Relaxed structures: Pm-3m NbIr3(110) on P42/mnm SnO2(110)

3 cells of NbIr3(110) on 3 of SnO2(110), with [1-11] along [1-10]; the film is strained by +1.0% and −0.2% in the plane and +0.0% along its normal. The learned potential PET-MAD placed the film on the substrate, for up to three pairs of terminations. DFT then relaxed up to 6 Å on each side of the interface, with the rest of the substrate held and the rest of the film rigid, and the same atoms of each slab alone.

The interface (45 Ir, 15 Nb, 72 O and 36 Sn atoms), relaxed in r2SCAN+rVV10:
168
Lattice="0 6.7203 0 -9.6145 0 0 0 0 46.08" pbc="T T F"
O -6.411 0 6.518
O -3.206 0 6.518
O -0.001 0 6.518
O -8.012 2.111 7.691
O -4.807 2.111 7.691
O -1.602 2.111 7.691
O -8.013 4.6 7.688
O -4.808 4.6 7.688
O -1.603 4.6 7.688
Sn -8.012 6.716 7.683
Sn -4.808 6.716 7.683
Sn -1.603 6.716 7.683
Sn -6.411 3.356 7.953
Sn -3.206 3.356 7.953
Sn -0.001 3.356 7.953
O -9.613 6.716 9.131
O -6.408 6.716 9.131
O -3.203 6.716 9.131
O -6.41 3.359 9.947
O -3.205 3.359 9.947
O -0.001 3.359 9.947
O -8.012 1.313 11.224
O -4.807 1.313 11.224
O -1.602 1.313 11.224
O -8.012 5.403 11.225
O -4.807 5.403 11.225
O -1.603 5.403 11.225
Sn -6.41 6.718 11.177
Sn -3.205 6.718 11.177
Sn 0 6.718 11.177
Sn -8.012 3.358 11.266
Sn -4.808 3.358 11.266
Sn -1.603 3.358 11.266
O -6.41 3.36 12.523
O -3.205 3.36 12.523
O 0 3.36 12.523
O -6.41 0 13.271
O -3.205 0 13.271
O 0 0 13.271
Sn -8.012 0 14.577
Sn -4.807 0 14.577
Sn -1.602 0 14.577
O -8.012 2.054 14.577
O -4.807 2.054 14.577
O -1.602 2.054 14.577
Sn -6.41 3.36 14.577
Sn -3.205 3.36 14.577
Sn 0 3.36 14.577
O -8.012 4.666 14.577
O -4.807 4.666 14.577
O -1.602 4.666 14.577
O -6.41 0 15.883
O -3.205 0 15.883
O 0 0 15.883
O -6.41 3.36 16.631
O -3.205 3.36 16.631
O 0 3.36 16.631
Sn -6.41 0 17.937
Sn -3.205 0 17.937
Sn 0 0 17.937
O -8.012 1.306 17.937
O -4.807 1.306 17.937
O -1.602 1.306 17.937
Sn -8.012 3.36 17.937
Sn -4.807 3.36 17.937
Sn -1.602 3.36 17.937
O -8.012 5.414 17.937
O -4.807 5.414 17.937
O -1.602 5.414 17.937
O -6.41 3.36 19.243
O -3.205 3.36 19.243
O 0 3.36 19.243
O -6.41 0 19.991
O -3.205 0 19.991
O 0 0 19.991
Sn -9.607 3.338 21.246
Sn -3.213 3.366 21.227
Sn -4.804 0.022 21.326
Sn -1.595 0.007 21.349
O -8.001 2.046 21.255
O -4.813 2.068 21.25
O -1.616 2.063 21.265
Sn -6.417 3.364 21.255
O -8.022 4.663 21.283
O -4.81 4.678 21.332
O -1.597 4.662 21.345
Sn -8.014 6.714 21.349
O -6.387 0 22.685
O -9.607 0.108 22.674
O -3.211 0.062 22.672
O -3.246 3.278 23.246
O -9.606 3.22 23.27
O -6.435 3.252 23.276
O -8.051 5.293 24.313
Sn -1.632 3.453 24.395
O -1.631 5.459 24.381
Sn -4.822 3.262 24.502
O -4.786 1.276 24.624
Sn -8.043 3.301 24.586
Sn -3.149 0.075 24.805
Sn -9.59 6.576 24.832
Sn -6.389 6.571 24.795
O -1.496 1.429 24.948
O -8.128 1.324 25.047
O -4.67 5.279 24.958
O -6.416 3.468 25.803
O -3.097 3.48 25.896
O -0.172 3.506 25.892
Nb -1.301 2.483 27.342
Nb -4.142 4.74 27.28
Ir -9.184 4.977 27.349
Nb -7.576 0.358 27.373
Ir -2.767 0.279 27.476
Ir -5.892 2.522 27.513
Ir -5.191 0.329 28.699
Ir -0.407 0.372 28.706
Ir -8.414 2.628 28.69
Ir -6.788 4.837 28.685
Ir -1.976 4.813 28.717
Ir -3.572 2.526 28.76
Nb -9.153 4.828 30.043
Ir -4.385 4.798 30.037
Ir -7.586 0.347 30.085
Nb -6.02 2.585 30.087
Ir -1.16 2.587 30.072
Nb -2.784 0.321 30.17
Ir -5.187 0.329 31.451
Ir -0.371 0.341 31.458
Ir -8.39 2.583 31.458
Ir -3.573 2.578 31.471
Ir -6.78 4.821 31.455
Ir -1.971 4.812 31.468
Nb -7.584 0.338 32.833
Ir -2.779 0.338 32.833
Ir -5.983 2.578 32.833
Nb -1.174 2.578 32.833
Ir -9.188 4.818 32.833
Nb -4.379 4.818 32.833
Ir -5.18 0.338 34.208
Ir -0.373 0.338 34.206
Ir -8.385 2.578 34.208
Ir -3.578 2.579 34.206
Ir -6.783 4.819 34.206
Ir -1.975 4.818 34.208
Ir -7.585 0.337 35.566
Nb -2.777 0.338 35.602
Nb -5.982 2.578 35.602
Ir -1.175 2.577 35.566
Nb -9.186 4.818 35.602
Ir -4.38 4.817 35.566
Ir -5.182 0.332 36.934
Ir -0.37 0.34 36.933
Ir -8.387 2.572 36.934
Ir -3.575 2.58 36.933
Ir -6.779 4.82 36.933
Ir -1.977 4.812 36.934
Ir -2.774 0.338 38.287
Ir -5.979 2.578 38.287
Ir -9.184 4.818 38.287
Nb -7.582 0.339 38.408
Nb -1.172 2.579 38.408
Nb -4.377 4.82 38.408
Ir -5.185 0.321 39.561
Ir -0.362 0.35 39.558
Ir -8.39 2.561 39.561
Ir -3.566 2.59 39.558
Ir -6.771 4.83 39.558
Ir -1.98 4.801 39.561

The strained slab of Pm-3m NbIr3(110) alone (45 Ir and 15 Nb atoms), relaxed in r2SCAN+rVV10:
60
Lattice="0 6.7203 0 -9.6145 0 0 0 0 25.6" pbc="T T F"
Nb -7.585 0.319 6.78
Ir -2.778 0.319 6.769
Ir -5.983 2.559 6.769
Nb -1.175 2.559 6.78
Ir -9.188 4.799 6.769
Nb -4.38 4.799 6.78
Ir -5.185 0.317 7.889
Ir -0.371 0.321 7.889
Ir -8.389 2.557 7.889
Ir -3.576 2.561 7.889
Ir -6.781 4.801 7.889
Ir -1.98 4.797 7.889
Ir -7.585 0.319 9.333
Ir -1.176 2.559 9.333
Ir -4.38 4.799 9.333
Nb -2.777 0.319 9.385
Nb -5.982 2.559 9.385
Nb -9.187 4.799 9.385
Ir -5.18 0.317 10.728
Ir -0.376 0.321 10.728
Ir -8.385 2.557 10.728
Ir -3.581 2.561 10.728
Ir -6.785 4.801 10.728
Ir -1.975 4.797 10.728
Nb -7.584 0.319 12.112
Ir -2.779 0.319 12.112
Ir -5.984 2.559 12.112
Nb -1.174 2.559 12.112
Ir -9.188 4.799 12.112
Nb -4.379 4.799 12.112
Ir -5.18 0.319 13.487
Ir -0.373 0.319 13.486
Ir -8.385 2.559 13.487
Ir -3.578 2.559 13.486
Ir -6.783 4.8 13.486
Ir -1.975 4.8 13.487
Ir -7.585 0.318 14.846
Ir -1.176 2.558 14.846
Ir -4.38 4.798 14.846
Nb -2.777 0.319 14.881
Nb -5.982 2.559 14.881
Nb -9.187 4.799 14.881
Ir -5.182 0.313 16.214
Ir -0.37 0.321 16.212
Ir -8.387 2.553 16.214
Ir -3.575 2.561 16.212
Ir -6.78 4.801 16.212
Ir -1.978 4.793 16.214
Ir -2.774 0.319 17.566
Ir -5.979 2.559 17.566
Ir -9.184 4.799 17.566
Nb -7.582 0.32 17.687
Nb -1.172 2.561 17.687
Nb -4.377 4.801 17.687
Ir -5.186 0.302 18.84
Ir -0.362 0.331 18.837
Ir -8.39 2.542 18.84
Ir -3.567 2.571 18.837
Ir -6.771 4.811 18.837
Ir -1.981 4.782 18.84

The interface (45 Ir, 15 Nb, 72 O and 36 Sn atoms), relaxed in r2SCAN+rVV10:
168
Lattice="0 6.7203 0 -9.6145 0 0 0 0 48" pbc="T T F"
O -6.411 0 7.437
O -3.206 0 7.437
O -0.001 0 7.437
O -8.012 2.111 8.61
O -4.807 2.111 8.61
O -1.602 2.111 8.61
O -8.013 4.6 8.607
O -4.808 4.6 8.607
O -1.603 4.6 8.607
Sn -8.012 6.716 8.602
Sn -4.808 6.716 8.602
Sn -1.603 6.716 8.602
Sn -6.411 3.356 8.873
Sn -3.206 3.356 8.873
Sn -0.001 3.356 8.873
O -9.613 6.716 10.05
O -6.408 6.716 10.05
O -3.203 6.716 10.05
O -6.41 3.359 10.866
O -3.205 3.359 10.866
O -0.001 3.359 10.866
O -8.012 1.313 12.143
O -4.807 1.313 12.143
O -1.602 1.313 12.143
O -8.012 5.403 12.144
O -4.807 5.403 12.144
O -1.603 5.403 12.144
Sn -6.41 6.718 12.096
Sn -3.205 6.718 12.096
Sn 0 6.718 12.096
Sn -8.012 3.358 12.186
Sn -4.808 3.358 12.186
Sn -1.603 3.358 12.186
O -6.41 3.36 13.442
O -3.205 3.36 13.442
O 0 3.36 13.442
O -6.41 0 14.19
O -3.205 0 14.19
O 0 0 14.19
Sn -8.012 0 15.496
Sn -4.807 0 15.496
Sn -1.602 0 15.496
O -8.012 2.054 15.496
O -4.807 2.054 15.496
O -1.602 2.054 15.496
Sn -6.41 3.36 15.496
Sn -3.205 3.36 15.496
Sn 0 3.36 15.496
O -8.012 4.666 15.496
O -4.807 4.666 15.496
O -1.602 4.666 15.496
O -6.41 0 16.802
O -3.205 0 16.802
O 0 0 16.802
O -6.41 3.36 17.55
O -3.205 3.36 17.55
O 0 3.36 17.55
Sn -6.41 0 18.856
Sn -3.205 0 18.856
Sn 0 0 18.856
O -8.012 1.306 18.856
O -4.807 1.306 18.856
O -1.602 1.306 18.856
Sn -8.012 3.36 18.856
Sn -4.807 3.36 18.856
Sn -1.602 3.36 18.856
O -8.012 5.414 18.856
O -4.807 5.414 18.856
O -1.602 5.414 18.856
O -6.41 3.36 20.163
O -3.205 3.36 20.163
O 0 3.36 20.163
O -6.41 0 20.91
O -3.205 0 20.91
O 0 0 20.91
Sn -8.033 0.005 22.226
O -8.016 2.06 22.202
O -4.803 2.055 22.22
O -1.603 2.055 22.21
Sn -6.41 3.361 22.182
Sn -3.203 3.361 22.181
Sn -0.001 3.361 22.181
O -8.016 4.667 22.219
O -4.804 4.662 22.201
O -1.602 4.667 22.209
Sn -4.787 6.716 22.226
Sn -1.603 0.001 22.289
O -6.41 0.001 23.486
O -9.614 0.01 23.606
O -3.206 6.713 23.606
O -6.41 3.362 24.215
O -3.191 3.361 24.216
O -0.014 3.365 24.216
Sn -6.409 0.003 25.502
O -7.943 1.37 25.476
Sn -4.793 3.318 25.462
Sn -8.026 3.408 25.462
Sn -1.602 3.363 25.493
O -4.876 5.356 25.477
O -4.858 1.298 25.568
O -7.961 5.428 25.569
O -1.63 1.331 25.677
O -1.574 5.394 25.682
Sn -9.594 0.064 25.77
Sn -3.224 6.662 25.771
O -3.221 3.33 26.824
O -9.598 3.396 26.825
O -6.409 3.364 26.832
Ir -8.829 0.028 28.38
Ir -7.173 2.194 28.418
Ir -2.462 2.211 28.397
Ir -5.648 4.54 28.417
Ir -0.744 4.523 28.396
Ir -3.992 6.705 28.38
Nb -6.41 0.007 29.626
Nb -9.609 2.22 29.571
Nb -3.212 4.514 29.571
Ir -1.603 0.007 29.651
Ir -4.814 2.248 29.753
Ir -8.007 4.487 29.753
Ir -4.008 0.019 31.1
Ir -7.212 2.241 31.067
Ir -2.403 2.251 31.056
Ir -5.609 4.493 31.067
Ir -0.803 4.484 31.056
Ir -8.813 6.715 31.101
Ir -6.41 0.007 32.437
Nb -1.603 0.007 32.367
Ir -0.008 2.248 32.411
Nb -4.803 2.254 32.402
Nb -8.017 4.48 32.402
Ir -3.199 4.486 32.411
Ir -8.814 0.007 33.79
Ir -4.007 0.007 33.788
Ir -7.212 2.247 33.788
Ir -2.404 2.247 33.79
Ir -5.609 4.487 33.79
Ir -0.802 4.487 33.788
Nb -6.41 0.007 35.163
Ir -1.605 0.007 35.163
Ir -4.81 2.247 35.163
Nb -0.001 2.247 35.163
Ir -8.015 4.487 35.163
Nb -3.206 4.487 35.163
Ir -8.813 0.008 36.537
Ir -4.007 0.003 36.537
Ir -7.212 2.243 36.537
Ir -2.403 2.248 36.537
Ir -5.608 4.488 36.537
Ir -0.802 4.483 36.537
Ir -6.413 0.005 37.925
Nb -1.603 0.005 37.907
Nb -4.808 2.245 37.907
Ir -0.003 2.245 37.925
Nb -8.013 4.485 37.907
Ir -3.208 4.485 37.925
Ir -8.807 0.013 39.362
Ir -7.216 2.236 39.361
Ir -2.397 2.253 39.362
Ir -5.602 4.493 39.362
Ir -0.806 4.476 39.361
Ir -4.011 6.716 39.361
Nb -6.406 0.006 40.511
Ir -1.603 0.003 40.499
Nb -9.611 2.247 40.511
Ir -4.808 2.243 40.499
Ir -8.013 4.483 40.499
Nb -3.201 4.487 40.511

The strained slab of Pm-3m NbIr3(110) alone (45 Ir and 15 Nb atoms), relaxed in r2SCAN+rVV10:
60
Lattice="0 6.7203 0 -9.6145 0 0 0 0 25.6" pbc="T T F"
Ir -8.798 0.035 6.763
Ir -7.232 2.23 6.763
Ir -2.388 2.275 6.763
Ir -5.593 4.515 6.763
Ir -0.822 4.47 6.763
Ir -4.027 6.71 6.763
Nb -6.413 0.012 7.94
Nb -0.003 2.253 7.94
Nb -3.208 4.493 7.94
Ir -1.606 0.012 8.027
Ir -4.811 2.252 8.027
Ir -8.015 4.492 8.027
Ir -8.822 0.011 9.408
Ir -4.003 0.014 9.408
Ir -7.208 2.254 9.408
Ir -2.413 2.251 9.408
Ir -5.618 4.491 9.408
Ir -0.798 4.494 9.408
Nb -1.606 0.013 10.731
Nb -4.811 2.253 10.731
Nb -8.015 4.493 10.731
Ir -6.413 0.012 10.762
Ir -0.004 2.252 10.762
Ir -3.208 4.492 10.762
Ir -8.816 0.013 12.116
Ir -4.01 0.013 12.114
Ir -7.214 2.253 12.114
Ir -2.407 2.253 12.116
Ir -5.612 4.493 12.116
Ir -0.805 4.493 12.114
Nb -6.413 0.012 13.489
Ir -1.608 0.012 13.489
Ir -4.813 2.252 13.489
Nb -0.004 2.252 13.489
Ir -8.018 4.492 13.489
Nb -3.208 4.492 13.489
Ir -8.815 0.013 14.863
Ir -4.01 0.008 14.863
Ir -7.214 2.248 14.863
Ir -2.406 2.253 14.863
Ir -5.611 4.493 14.863
Ir -0.805 4.489 14.863
Nb -1.606 0.011 16.233
Nb -4.811 2.251 16.233
Nb -8.016 4.491 16.233
Ir -6.416 0.01 16.251
Ir -0.006 2.25 16.251
Ir -3.211 4.49 16.251
Ir -8.81 0.018 17.688
Ir -4.014 0.001 17.687
Ir -7.219 2.241 17.687
Ir -2.4 2.258 17.688
Ir -5.605 4.498 17.688
Ir -0.809 4.481 17.687
Nb -6.409 0.012 18.837
Ir -1.606 0.008 18.825
Ir -4.811 2.248 18.825
Nb -9.613 2.252 18.837
Ir -8.015 4.489 18.825
Nb -3.204 4.492 18.837
